Relaxed point defects in SiC (P3m1)

Each is one defect in a periodic cell, named by the atoms that it adds and removes. Nearby atoms may have rearranged, and its site needn't be the most stable one. Unless it was free, the lattice is the bulk crystal's, which may come from another functional.

One C vacancy (C89Si90, charge -2), loosely relaxed in r2SCAN:
179
Lattice="9.2344 0 0 4.6172 7.9972 0 0 0 25.1819" pbc="T T T"
Si 0.024 0.017 0.01
Si 3.093 0.008 0.004
Si 6.178 0.013 0.01
Si 4.638 2.677 0.003
Si 7.72 2.682 0.008
Si 3.097 5.345 0.004
Si 6.168 5.34 0.002
Si 9.248 5.342 0.005
C 1.609 2.708 1.807
C 0.038 0.016 1.871
C 3.099 0.008 1.874
C 6.189 0.02 1.886
C 4.65 2.674 1.883
C 7.725 2.697 1.867
C 6.171 5.343 1.875
C 9.251 5.349 1.876
C 3.101 5.357 1.883
Si 3.094 1.794 2.523
Si 6.212 1.806 2.532
Si 9.324 1.837 2.533
Si 4.634 4.455 2.52
Si 7.711 4.46 2.53
Si 10.795 4.451 2.524
Si 6.176 7.121 2.531
Si 9.264 7.129 2.525
Si 12.363 7.143 2.536
C 3.038 1.765 4.387
C 6.251 1.814 4.424
C 4.615 4.444 4.41
C 10.741 4.412 4.39
C 7.682 4.513 4.411
C 6.204 7.071 4.412
C 9.281 7.139 4.417
C 12.382 7.156 4.426
Si 10.276 2.409 4.942
Si 3.09 0.012 5.014
Si 6.211 0.03 5.03
Si 4.593 2.662 5.021
Si 6.148 5.331 5.032
Si 9.249 5.339 5.014
Si 12.292 5.31 5.021
Si 0.147 0.081 5.102
Si 7.86 2.767 5.103
C 10.707 2.628 6.919
C 4.585 2.655 6.922
C 6.135 5.319 6.936
C 9.219 5.322 6.925
C 12.287 5.308 6.922
C 7.68 7.989 6.925
C 10.769 7.994 6.931
C 7.647 2.676 7.001
C 4.602 7.947 7.005
Si 4.598 0.877 7.538
Si 3.009 3.513 7.501
Si 7.676 6.209 7.541
Si 10.755 6.207 7.538
Si 1.511 0.876 7.554
Si 7.686 0.882 7.561
Si 6.115 3.543 7.562
Si 9.211 3.535 7.554
Si 4.588 6.187 7.562
C 3.047 3.533 9.438
C 1.521 0.867 9.471
C 4.597 0.873 9.452
C 7.676 0.875 9.47
C 6.12 3.543 9.472
C 9.209 3.546 9.471
C 4.592 6.189 9.473
C 7.672 6.204 9.456
C 10.753 6.206 9.453
Si 4.588 2.656 10.06
Si 7.673 2.659 10.065
Si 10.752 2.652 10.059
Si 6.135 5.317 10.072
Si 9.217 5.32 10.065
Si 12.292 5.308 10.061
Si 7.678 7.985 10.064
Si 10.758 7.986 10.063
Si 13.835 7.978 10.065
C 4.602 2.657 11.965
C 7.682 2.66 11.969
C 10.761 2.658 11.966
C 6.147 5.325 11.973
C 9.224 5.327 11.967
C 12.298 5.32 11.965
C 7.687 7.988 11.967
C 10.761 7.989 11.965
C 13.84 7.987 11.969
Si 3.068 1.772 12.585
Si 6.146 1.773 12.583
Si 9.226 1.772 12.584
Si 4.608 4.437 12.585
Si 7.689 4.439 12.587
Si 10.764 4.437 12.586
Si 6.15 7.104 12.587
Si 9.227 7.104 12.587
Si 12.304 7.102 12.584
C 3.08 1.779 14.488
C 6.158 1.78 14.487
C 9.236 1.78 14.487
C 4.619 4.445 14.488
C 7.699 4.446 14.489
C 10.775 4.445 14.488
C 6.159 7.112 14.489
C 9.237 7.112 14.489
C 12.315 7.111 14.487
Si 0 0.001 15.104
Si 3.079 0.001 15.106
Si 6.157 0.001 15.105
Si 1.539 2.666 15.105
Si 4.617 2.666 15.105
Si 7.696 2.666 15.104
Si 3.078 5.332 15.105
Si 6.157 5.332 15.105
Si 9.235 5.332 15.106
C 0.004 0.003 16.995
C 3.082 0.002 16.996
C 6.16 0.003 16.996
C 1.543 2.668 16.995
C 4.621 2.668 16.995
C 7.7 2.668 16.995
C 3.082 5.334 16.996
C 6.16 5.334 16.996
C 9.238 5.334 16.996
Si 1.541 0.89 17.621
Si 4.619 0.889 17.621
Si 7.697 0.89 17.621
Si 3.08 3.555 17.621
Si 6.159 3.554 17.62
Si 9.237 3.555 17.621
Si 4.619 6.222 17.62
Si 7.698 6.221 17.622
Si 10.775 6.221 17.621
C 1.542 0.89 19.505
C 4.621 0.89 19.505
C 7.699 0.89 19.505
C 3.082 3.556 19.504
C 6.161 3.555 19.502
C 9.238 3.555 19.505
C 4.62 6.223 19.503
C 7.699 6.222 19.505
C 10.777 6.222 19.505
Si 3.081 1.777 20.143
Si 6.159 1.777 20.145
Si 9.236 1.777 20.145
Si 4.621 4.444 20.139
Si 7.697 4.443 20.143
Si 10.776 4.444 20.143
Si 6.158 7.109 20.143
Si 9.236 7.109 20.145
Si 12.314 7.109 20.145
C 3.084 1.778 22.027
C 6.16 1.777 22.03
C 9.238 1.778 22.029
C 4.625 4.447 22.017
C 7.699 4.443 22.026
C 10.779 4.445 22.027
C 6.159 7.109 22.027
C 9.237 7.109 22.031
C 12.315 7.11 22.03
Si 1.548 0.892 22.665
Si 4.625 0.892 22.671
Si 7.703 0.893 22.672
Si 3.094 3.563 22.66
Si 6.162 3.558 22.665
Si 9.242 3.56 22.665
Si 4.623 6.223 22.666
Si 7.7 6.222 22.668
Si 10.78 6.224 22.671
C 1.557 0.898 24.534
C 4.632 0.895 24.546
C 7.712 0.899 24.546
C 3.108 3.571 24.524
C 6.17 3.561 24.535
C 9.251 3.566 24.533
C 4.629 6.23 24.536
C 7.705 6.226 24.54
C 10.786 6.23 24.547
Si 1.569 2.685 25.16

One C vacancy (C89Si90, charge -1, atomic moments summing to 0.4 μB), relaxed in r2SCAN:
179
Lattice="9.2344 0 0 4.6172 7.9972 0 0 0 25.1819" pbc="T T T"
Si 4.624 2.649 0.006
Si 7.708 2.652 0.002
Si 9.239 5.322 -0.001
Si 10.782 7.987 -0.002
C 4.632 7.941 1.832
C 4.628 2.648 1.899
C 1.549 2.656 1.866
C 7.713 2.659 1.876
C 3.081 5.311 1.878
C 6.166 5.309 1.873
C 9.242 5.33 1.88
C 7.701 7.99 1.877
C 10.79 7.994 1.88
Si 9.257 1.708 2.535
Si 3.067 1.775 2.528
Si 6.196 1.78 2.531
Si 4.626 4.432 2.517
Si 7.71 4.433 2.521
Si 10.774 4.427 2.519
Si 6.166 7.088 2.504
Si 9.249 7.116 2.516
Si 12.331 7.094 2.505
C 2.995 1.799 4.415
C 6.271 1.81 4.424
C 4.621 4.449 4.41
C 7.7 4.515 4.406
C 10.76 4.465 4.402
C 6.186 7.088 4.392
C 12.341 7.118 4.399
C 9.257 7.165 4.412
Si 0.062 0.045 4.978
Si 3.066 0.023 5.024
Si 6.199 0.031 5.029
Si 4.615 2.68 5.038
Si 3.078 5.331 5.028
Si 6.156 5.338 5.03
Si 9.239 5.379 5.024
Si 10.484 2.681 5.071
Si 7.91 2.78 5.1
C 3.068 0.014 6.923
C 6.161 0.016 6.924
C 9.23 0.011 6.92
C 4.608 2.676 6.927
C 6.147 5.343 6.925
C 12.306 5.339 6.922
C 9.229 5.352 6.926
C 7.68 2.698 6.982
C 10.754 2.683 6.963
Si 4.609 0.896 7.545
Si 3.061 3.557 7.546
Si 4.606 6.233 7.544
Si 7.684 6.233 7.548
Si 10.767 6.233 7.547
Si 1.523 0.902 7.55
Si 7.696 0.907 7.551
Si 6.139 3.567 7.561
Si 9.222 3.573 7.578
C 4.605 0.893 9.449
C 1.525 0.892 9.456
C 7.685 0.894 9.456
C 3.066 3.56 9.454
C 6.135 3.563 9.463
C 9.221 3.569 9.474
C 4.603 6.224 9.454
C 7.681 6.225 9.452
C 10.762 6.226 9.45
Si 3.067 0.008 10.067
Si 6.148 0.009 10.066
Si 9.225 0.007 10.069
Si 4.605 2.674 10.071
Si 7.683 2.676 10.071
Si 10.764 2.674 10.07
Si 6.144 5.34 10.071
Si 9.225 5.344 10.074
Si 12.304 5.338 10.068
C 3.073 0.007 11.962
C 6.15 0.008 11.961
C 9.229 0.006 11.964
C 4.61 2.671 11.965
C 7.688 2.673 11.965
C 10.768 2.672 11.965
C 6.15 5.34 11.965
C 9.229 5.343 11.966
C 12.307 5.339 11.963
Si 3.075 1.785 12.59
Si 6.153 1.785 12.589
Si 9.231 1.786 12.588
Si 4.614 4.451 12.59
Si 7.693 4.453 12.589
Si 10.771 4.452 12.589
Si 6.154 7.118 12.589
Si 9.232 7.12 12.589
Si 12.309 7.118 12.589
C 3.083 1.786 14.487
C 6.161 1.786 14.487
C 9.239 1.787 14.487
C 4.622 4.452 14.488
C 7.701 4.453 14.487
C 10.779 4.452 14.487
C 6.161 7.118 14.487
C 9.24 7.119 14.487
C 12.317 7.118 14.487
Si 3.081 0.006 15.108
Si 6.159 0.006 15.108
Si 9.237 0.007 15.108
Si 1.542 2.672 15.108
Si 4.62 2.671 15.108
Si 7.698 2.672 15.107
Si 6.16 5.338 15.108
Si 9.238 5.339 15.107
Si 12.315 5.338 15.108
C 0.004 0.001 16.997
C 3.082 0.001 16.997
C 6.161 0.001 16.997
C 1.542 2.666 16.997
C 4.621 2.667 16.997
C 7.7 2.666 16.996
C 3.082 5.332 16.998
C 6.16 5.332 16.997
C 9.238 5.332 16.997
Si 1.541 0.887 17.623
Si 4.619 0.886 17.621
Si 7.698 0.887 17.622
Si 3.079 3.552 17.622
Si 6.159 3.552 17.621
Si 9.236 3.552 17.623
Si 4.619 6.218 17.622
Si 7.698 6.218 17.622
Si 10.775 6.218 17.621
C 1.54 0.88 19.509
C 4.619 0.879 19.506
C 7.697 0.88 19.508
C 3.079 3.546 19.507
C 6.159 3.545 19.506
C 9.236 3.546 19.509
C 4.618 6.211 19.507
C 7.697 6.211 19.507
C 10.775 6.212 19.507
Si 3.079 1.765 20.141
Si 6.156 1.765 20.142
Si 9.234 1.766 20.143
Si 4.617 4.429 20.14
Si 7.694 4.432 20.143
Si 10.773 4.432 20.143
Si 6.156 7.097 20.141
Si 9.234 7.097 20.142
Si 12.311 7.097 20.142
C 3.076 1.758 22.03
C 6.153 1.757 22.031
C 9.232 1.759 22.033
C 4.615 4.42 22.025
C 7.693 4.424 22.033
C 10.771 4.425 22.033
C 6.153 7.09 22.03
C 9.231 7.09 22.033
C 12.309 7.09 22.031
Si 1.54 0.872 22.662
Si 4.617 0.872 22.664
Si 7.696 0.873 22.663
Si 3.08 3.536 22.663
Si 6.156 3.535 22.663
Si 9.235 3.538 22.665
Si 4.617 6.198 22.654
Si 7.694 6.204 22.663
Si 10.774 6.204 22.664
C 1.542 0.871 24.539
C 4.621 0.873 24.546
C 7.701 0.872 24.543
C 3.086 3.536 24.543
C 6.157 3.533 24.543
C 9.239 3.542 24.545
C 4.618 6.191 24.526
C 7.696 6.205 24.545
C 10.777 6.206 24.546
Si 1.542 2.65 25.178
Si 3.085 5.314 25.176
Si 6.16 5.313 25.175
Si 4.625 7.971 25.162
Si 7.7 7.986 25.179

One Si vacancy (C90Si89, charge -4), loosely relaxed in r2SCAN:
179
Lattice="9.2344 0 0 4.6172 7.9972 0 0 0 25.1819" pbc="T T T"
Si 3.069 -0.001 0.02
Si 4.617 2.668 0.016
Si 10.763 2.653 0.048
Si 3.086 5.32 0.018
Si 6.147 5.319 0.022
Si 9.235 5.314 0.02
Si 10.783 7.996 0.019
Si 7.7 2.656 0.064
Si 4.617 7.995 0.064
C 1.652 2.729 1.837
C 7.6 2.732 1.839
C 4.628 7.873 1.839
C 6.16 -0.001 1.893
C 4.621 2.65 1.9
C 6.173 5.338 1.905
C 9.238 5.33 1.894
C 12.304 5.337 1.901
C 7.7 7.994 1.894
Si 3.042 1.788 2.503
Si 6.219 1.8 2.496
Si 4.626 4.445 2.498
Si 7.7 4.391 2.493
Si 10.77 4.403 2.504
Si 6.116 7.134 2.493
Si 9.242 7.109 2.507
Si 12.366 7.146 2.495
C 3.087 1.783 4.415
C 6.168 1.785 4.413
C 4.626 4.448 4.414
C 7.703 4.446 4.415
C 10.783 4.447 4.416
C 6.162 7.114 4.415
C 9.243 7.114 4.416
C 12.325 7.116 4.413
C 9.247 1.784 4.58
Si 3.072 0.007 5.004
Si 6.172 0.009 5.002
Si 9.242 0.057 4.992
Si 7.748 2.644 4.991
Si 10.735 2.643 4.995
Si 4.625 2.663 5.006
Si 6.168 5.338 5.007
Si 9.238 5.322 5.004
Si 12.314 5.34 5.007
C 3.08 0.003 6.924
C 6.16 0.003 6.923
C 1.561 2.68 6.946
C 4.62 2.672 6.927
C 7.68 2.68 6.946
C 3.084 5.333 6.928
C 6.156 5.332 6.929
C 9.237 5.333 6.924
C 4.62 7.978 6.947
Si 1.531 0.894 7.528
Si 4.617 0.891 7.531
Si 7.704 0.894 7.528
Si 9.234 3.545 7.527
Si 3.08 3.556 7.544
Si 6.157 3.555 7.543
Si 4.618 6.221 7.543
Si 7.693 6.219 7.531
Si 10.776 6.22 7.531
C 4.613 0.889 9.45
C 7.69 6.218 9.45
C 10.771 6.218 9.45
C 1.536 0.887 9.452
C 7.69 0.887 9.452
C 3.08 3.557 9.461
C 6.147 3.556 9.461
C 9.23 3.555 9.451
C 4.613 6.213 9.462
Si 3.076 0.003 10.056
Si 6.156 0.003 10.056
Si 9.233 0.001 10.055
Si 4.616 2.671 10.065
Si 7.693 2.669 10.054
Si 10.774 2.669 10.054
Si 3.08 5.333 10.065
Si 6.153 5.332 10.064
Si 9.233 5.333 10.056
C 3.08 0.007 11.958
C 6.157 0.007 11.958
C 9.236 0.007 11.958
C 4.619 2.671 11.964
C 7.696 2.674 11.958
C 10.775 2.673 11.958
C 6.159 5.339 11.964
C 9.236 5.34 11.958
C 12.312 5.34 11.964
Si 3.081 1.787 12.588
Si 6.161 1.787 12.588
Si 9.238 1.788 12.585
Si 4.621 4.454 12.589
Si 7.7 4.453 12.588
Si 10.776 4.453 12.588
Si 6.16 7.12 12.588
Si 9.238 7.12 12.587
Si 12.316 7.121 12.588
C 3.086 1.796 14.484
C 6.165 1.796 14.483
C 9.243 1.796 14.48
C 4.626 4.462 14.484
C 7.704 4.462 14.482
C 10.782 4.462 14.483
C 6.165 7.128 14.483
C 9.243 7.128 14.483
C 12.321 7.128 14.483
Si 3.082 0.014 15.115
Si 6.163 0.016 15.114
Si 9.24 0.016 15.113
Si 4.624 2.681 15.113
Si 7.702 2.681 15.114
Si 10.777 2.679 15.113
Si 6.163 5.347 15.114
Si 9.239 5.345 15.115
Si 12.319 5.347 15.114
C 3.081 0.009 16.994
C 6.159 0.009 16.994
C 9.237 0.011 16.993
C 4.62 2.675 16.993
C 7.699 2.674 16.993
C 10.775 2.674 16.992
C 6.159 5.341 16.994
C 9.237 5.34 16.994
C 12.315 5.341 16.993
Si 1.541 0.895 17.628
Si 4.615 0.892 17.631
Si 7.696 0.893 17.628
Si 3.075 3.557 17.628
Si 6.158 3.558 17.626
Si 9.237 3.559 17.627
Si 4.618 6.227 17.626
Si 7.698 6.226 17.628
Si 10.772 6.223 17.631
C 1.535 0.883 19.506
C 4.615 0.882 19.507
C 7.693 0.883 19.506
C 3.074 3.548 19.502
C 6.155 3.547 19.5
C 9.231 3.548 19.506
C 4.615 6.217 19.501
C 7.693 6.215 19.506
C 10.77 6.216 19.507
Si 4.612 4.434 20.142
Si 3.074 1.769 20.15
Si 6.151 1.768 20.153
Si 9.228 1.767 20.156
Si 7.689 4.433 20.153
Si 10.769 4.435 20.151
Si 6.15 7.098 20.153
Si 9.23 7.1 20.154
Si 12.307 7.099 20.153
C 3.068 1.758 22.031
C 6.147 1.758 22.032
C 9.225 1.759 22.037
C 4.606 4.424 22.006
C 7.686 4.425 22.032
C 10.762 4.425 22.031
C 6.147 7.091 22.033
C 9.224 7.09 22.038
C 12.303 7.09 22.032
Si 1.532 0.873 22.692
Si 4.611 0.877 22.684
Si 7.689 0.874 22.694
Si 3.077 3.543 22.673
Si 6.142 3.543 22.676
Si 9.227 3.539 22.691
Si 4.61 6.197 22.676
Si 7.686 6.204 22.686
Si 10.769 6.204 22.685
C 3.077 3.546 24.529
C 6.147 3.546 24.527
C 4.612 6.205 24.529
C 1.535 0.878 24.551
C 4.614 0.878 24.556
C 7.693 0.879 24.553
C 9.23 3.544 24.551
C 7.692 6.21 24.558
C 10.77 6.21 24.556

One Si vacancy (C90Si89, charge -2, atomic moments summing to 1.1 μB), loosely relaxed in r2SCAN:
179
Lattice="9.2344 0 0 4.6172 7.9972 0 0 0 25.1819" pbc="T T T"
Si 0.003 0.006 0.018
Si 3.077 0.005 0.011
Si 6.162 0.004 0.011
Si 1.541 2.667 0.012
Si 4.62 2.674 0.003
Si 7.702 2.666 0.016
Si 3.085 5.33 0.004
Si 6.155 5.331 0.008
Si 9.238 5.328 0.011
C 1.677 2.748 1.819
C 7.564 2.755 1.824
C 4.627 7.838 1.826
C 3.084 0.002 1.888
C 6.16 0.003 1.889
C 4.624 2.665 1.886
C 6.167 5.339 1.889
C 9.238 5.338 1.888
C 12.314 5.34 1.887
Si 3.058 1.782 2.52
Si 6.192 1.782 2.523
Si 4.626 4.45 2.511
Si 7.708 4.427 2.519
Si 10.767 4.427 2.52
Si 6.148 7.13 2.52
Si 9.24 7.114 2.518
Si 12.334 7.138 2.523
C 3.082 1.785 4.417
C 6.164 1.785 4.419
C 4.624 4.449 4.415
C 7.7 4.446 4.419
C 10.78 4.446 4.417
C 6.159 7.114 4.42
C 9.24 7.114 4.418
C 12.322 7.114 4.42
C 9.237 1.78 4.536
Si 3.072 0.007 5.021
Si 6.166 0.006 5.023
Si 9.237 0.054 5.01
Si 7.743 2.642 5.008
Si 10.729 2.641 5.004
Si 4.62 2.664 5.021
Si 6.164 5.337 5.024
Si 9.236 5.324 5.021
Si 12.312 5.336 5.022
C 3.076 0 6.927
C 6.156 0 6.928
C 1.553 2.674 6.94
C 4.616 2.668 6.929
C 7.677 2.675 6.944
C 3.079 5.329 6.929
C 6.153 5.33 6.93
C 9.233 5.33 6.926
C 4.616 7.976 6.945
Si 1.527 0.89 7.537
Si 4.613 0.888 7.541
Si 7.699 0.891 7.538
Si 9.23 3.542 7.536
Si 3.074 3.551 7.549
Si 7.69 6.216 7.542
Si 10.771 6.216 7.541
Si 6.153 3.552 7.55
Si 4.614 6.217 7.551
C 1.531 0.882 9.453
C 4.609 0.883 9.452
C 7.687 0.882 9.454
C 6.143 3.55 9.462
C 9.226 3.548 9.453
C 3.074 3.55 9.46
C 4.609 6.208 9.462
C 7.686 6.213 9.453
C 10.767 6.213 9.452
Si 4.612 2.664 10.068
Si 7.689 2.663 10.06
Si 10.77 2.662 10.059
Si 3.075 5.327 10.068
Si 6.149 5.326 10.068
Si 9.23 5.326 10.06
Si 7.689 7.994 10.06
Si 10.77 7.994 10.061
Si 13.847 7.992 10.06
C 3.077 -0.001 11.961
C 6.155 -0.001 11.961
C 9.233 -0.001 11.962
C 1.538 2.665 11.961
C 4.616 2.664 11.966
C 7.694 2.665 11.962
C 6.156 5.331 11.966
C 9.234 5.331 11.961
C 12.31 5.332 11.966
Si 3.079 1.779 12.587
Si 6.159 1.779 12.587
Si 9.236 1.779 12.585
Si 4.619 4.445 12.588
Si 7.698 4.445 12.586
Si 10.774 4.444 12.587
Si 6.158 7.111 12.586
Si 9.236 7.111 12.586
Si 12.314 7.111 12.587
C 3.086 1.784 14.486
C 6.165 1.784 14.487
C 9.243 1.784 14.485
C 7.704 4.45 14.486
C 10.781 4.45 14.486
C 4.625 4.45 14.487
C 6.165 7.116 14.486
C 9.243 7.116 14.486
C 12.321 7.116 14.487
Si 0.006 0.006 15.108
Si 3.084 0.005 15.109
Si 6.162 0.005 15.109
Si 1.544 2.67 15.109
Si 4.623 2.67 15.109
Si 7.702 2.67 15.109
Si 3.083 5.336 15.109
Si 6.162 5.337 15.109
Si 9.24 5.336 15.109
C 0.006 0.005 16.996
C 3.083 0.004 16.997
C 6.162 0.004 16.997
C 1.544 2.67 16.996
C 4.623 2.67 16.996
C 7.701 2.67 16.996
C 3.083 5.336 16.996
C 6.162 5.336 16.997
C 9.24 5.335 16.997
Si 1.542 0.891 17.627
Si 4.62 0.89 17.627
Si 7.699 0.891 17.627
Si 3.08 3.556 17.625
Si 6.16 3.556 17.626
Si 9.237 3.556 17.627
Si 4.62 6.223 17.625
Si 7.698 6.222 17.627
Si 10.776 6.222 17.627
C 1.539 0.888 19.508
C 4.618 0.888 19.508
C 7.697 0.889 19.508
C 3.078 3.554 19.505
C 6.159 3.554 19.505
C 9.235 3.554 19.508
C 4.618 6.222 19.505
C 7.696 6.22 19.508
C 10.774 6.22 19.508
Si 3.077 1.775 20.149
Si 6.155 1.775 20.149
Si 4.616 4.442 20.14
Si 10.772 4.441 20.149
Si 12.311 7.107 20.15
Si 9.233 1.775 20.152
Si 7.694 4.441 20.15
Si 6.155 7.107 20.151
Si 9.233 7.107 20.151
C 3.073 1.771 22.031
C 6.151 1.771 22.032
C 9.23 1.772 22.035
C 4.613 4.438 22.013
C 7.691 4.438 22.033
C 10.768 4.439 22.031
C 6.152 7.104 22.033
C 9.229 7.104 22.036
C 12.307 7.103 22.032
Si 1.537 0.886 22.677
Si 4.615 0.887 22.675
Si 7.693 0.886 22.677
Si 3.082 3.555 22.663
Si 6.149 3.555 22.665
Si 9.233 3.552 22.677
Si 4.615 6.212 22.666
Si 7.693 6.217 22.676
Si 10.772 6.217 22.676
C 1.541 0.888 24.546
C 7.694 0.887 24.547
C 3.086 3.558 24.524
C 6.15 3.558 24.528
C 9.235 3.555 24.545
C 4.618 6.212 24.529
C 4.617 0.888 24.551
C 7.696 6.22 24.552
C 10.773 6.22 24.551

One Si vacancy (C90Si89, charge -3, atomic moments summing to 0.6 μB), loosely relaxed in r2SCAN:
179
Lattice="9.2344 0 0 4.6172 7.9972 0 0 0 25.1819" pbc="T T T"
Si 6.167 0.003 0.018
Si 4.623 2.67 0.012
Si 10.762 2.655 0.016
Si 3.088 5.329 0.013
Si 6.145 5.322 0.022
Si 9.232 5.32 0.016
Si 7.688 7.996 0.017
Si 7.698 2.657 0.054
Si 13.849 7.996 0.061
C 7.603 2.733 1.836
C 1.685 2.751 1.824
C 4.628 7.882 1.837
C 6.161 0 1.892
C 4.615 2.657 1.894
C 6.173 5.339 1.902
C 9.231 5.334 1.891
C 12.304 5.332 1.896
C 7.697 7.99 1.891
Si 3.059 1.77 2.522
Si 6.218 1.796 2.501
Si 7.698 4.397 2.5
Si 10.763 4.431 2.52
Si 4.629 4.451 2.503
Si 6.112 7.135 2.497
Si 9.242 7.113 2.51
Si 12.366 7.148 2.497
C 3.086 1.784 4.422
C 6.168 1.786 4.412
C 4.626 4.449 4.414
C 7.702 4.448 4.415
C 10.783 4.449 4.421
C 6.162 7.115 4.414
C 9.243 7.115 4.416
C 12.325 7.117 4.412
C 9.25 1.789 4.567
Si 3.072 0.004 5.012
Si 6.172 0.009 5.007
Si 9.242 0.059 4.993
Si 7.749 2.645 4.994
Si 10.735 2.645 5.008
Si 4.627 2.665 5.012
Si 6.168 5.339 5.012
Si 9.235 5.325 5.012
Si 12.316 5.342 5.012
C 3.08 0.003 6.927
C 6.159 0.002 6.924
C 4.62 2.671 6.929
C 7.68 2.678 6.944
C 3.083 5.333 6.929
C 6.156 5.332 6.929
C 9.237 5.333 6.927
C 4.619 7.979 6.944
C 1.561 2.679 6.95
Si 1.53 0.892 7.531
Si 4.617 0.891 7.534
Si 7.703 0.893 7.531
Si 9.233 3.545 7.531
Si 3.081 3.556 7.547
Si 6.156 3.554 7.544
Si 4.617 6.222 7.544
Si 7.693 6.219 7.534
Si 10.775 6.22 7.534
C 1.535 0.886 9.454
C 4.613 0.887 9.452
C 7.69 0.886 9.454
C 3.079 3.556 9.464
C 6.147 3.555 9.462
C 9.23 3.553 9.454
C 4.613 6.213 9.462
C 7.69 6.217 9.451
C 10.77 6.217 9.452
Si 3.075 0.001 10.056
Si 6.156 0.001 10.056
Si 9.232 -0.001 10.055
Si 4.616 2.669 10.064
Si 7.692 2.667 10.055
Si 10.773 2.667 10.055
Si 3.079 5.332 10.064
Si 6.152 5.331 10.063
Si 9.233 5.331 10.056
C 3.079 0.004 11.96
C 6.156 0.004 11.961
C 9.235 0.004 11.961
C 4.618 2.668 11.966
C 7.696 2.67 11.961
C 10.774 2.67 11.961
C 6.158 5.336 11.965
C 9.235 5.337 11.96
C 12.312 5.337 11.966
Si 3.081 1.783 12.585
Si 6.16 1.783 12.585
Si 9.238 1.784 12.583
Si 4.62 4.45 12.585
Si 7.7 4.45 12.584
Si 10.776 4.449 12.585
Si 6.16 7.117 12.585
Si 9.237 7.115 12.584
Si 12.315 7.117 12.585
C 3.086 1.787 14.485
C 6.165 1.788 14.485
C 9.243 1.788 14.483
C 4.626 4.454 14.485
C 7.704 4.454 14.484
C 10.781 4.454 14.485
C 6.164 7.12 14.485
C 9.243 7.12 14.485
C 12.321 7.12 14.484
Si 0.005 0.009 15.108
Si 3.083 0.008 15.109
Si 6.162 0.008 15.109
Si 1.544 2.674 15.107
Si 4.622 2.674 15.108
Si 7.701 2.674 15.108
Si 3.083 5.34 15.108
Si 6.162 5.34 15.108
Si 9.24 5.339 15.108
C 0.004 0.006 16.992
C 3.081 0.005 16.994
C 6.159 0.005 16.994
C 1.542 2.67 16.992
C 4.62 2.67 16.993
C 7.699 2.671 16.992
C 3.081 5.337 16.993
C 6.16 5.337 16.993
C 9.238 5.337 16.994
Si 1.539 0.891 17.629
Si 4.618 0.89 17.629
Si 7.697 0.891 17.628
Si 3.078 3.556 17.626
Si 6.158 3.556 17.625
Si 9.235 3.555 17.629
Si 4.618 6.224 17.626
Si 7.695 6.222 17.63
Si 10.774 6.222 17.629
C 1.536 0.886 19.507
C 4.615 0.885 19.506
C 7.694 0.886 19.505
C 3.073 3.55 19.501
C 9.232 3.55 19.506
C 6.155 3.551 19.501
C 4.615 6.219 19.501
C 7.693 6.217 19.507
C 10.77 6.217 19.506
Si 4.611 4.436 20.143
Si 3.073 1.771 20.155
Si 6.152 1.771 20.155
Si 9.229 1.771 20.158
Si 7.691 4.437 20.154
Si 10.768 4.436 20.155
Si 6.152 7.102 20.155
Si 9.229 7.102 20.157
Si 12.308 7.102 20.155
C 3.069 1.764 22.033
C 6.147 1.764 22.031
C 9.225 1.764 22.037
C 4.605 4.428 22.007
C 7.686 4.431 22.031
C 10.764 4.431 22.032
C 6.147 7.095 22.032
C 9.225 7.096 22.038
C 12.302 7.096 22.031
Si 1.532 0.877 22.688
Si 4.612 0.881 22.685
Si 7.688 0.878 22.691
Si 3.077 3.547 22.675
Si 6.142 3.548 22.673
Si 9.227 3.545 22.686
Si 4.61 6.202 22.674
Si 7.687 6.209 22.685
Si 10.769 6.21 22.685
C 1.535 0.878 24.549
C 7.693 0.882 24.549
C 9.227 3.549 24.547
C 3.08 3.55 24.534
C 6.149 3.55 24.525
C 4.615 6.209 24.524
C 4.614 0.881 24.555
C 7.689 6.212 24.556
C 10.769 6.214 24.555
